Relaxed structures from a DFT study of a free-standing (010) film of 4 cation layers cut from polar orthorhombic (Pca21) Hf0.5Zr0.5O2; polar axis c, Hf and Zr in alternate planes, in-plane lattice relaxed, with areas as cut, bare

They can include metastable forms, forms that only their symmetry keeps from distorting, and reference structures, such as a clean host or a free molecule. Many lattices were held, and may come from another functional. Learned potentials proposed many of the starting structures, and made any amorphous part.

A film (4 Hf, 16 O and 4 Zr atoms), relaxed in r2SCAN+rVV10 with the lattice free:
24
Lattice="5.1581 0.0031 0 -0.016 5.1964 0 0 0 23.2" pbc="T T F"
O 4.675 0.765 6.998
O 2.086 1.658 6.985
Hf 1.144 0.279 8.049
Zr 3.722 2.185 7.953
O 5.058 3.758 8.806
O 2.457 3.945 8.803
O 2.529 1.23 9.429
O 5.123 1.282 9.429
Hf 1.226 2.789 10.245
Zr 3.791 4.906 10.25
O 3.134 3.187 11.181
O 0.573 4.487 11.197
O 3.142 0.589 12.019
O 0.581 1.888 12.002
Zr 3.799 2.308 12.95
Hf 1.234 0.191 12.955
O 2.521 3.829 13.77
O 5.116 3.88 13.771
O 5.066 1.16 14.393
O 2.465 1.347 14.397
Hf 1.136 2.877 15.151
Zr 3.715 4.784 15.247
O 4.668 3.364 16.202
O 2.079 4.255 16.215
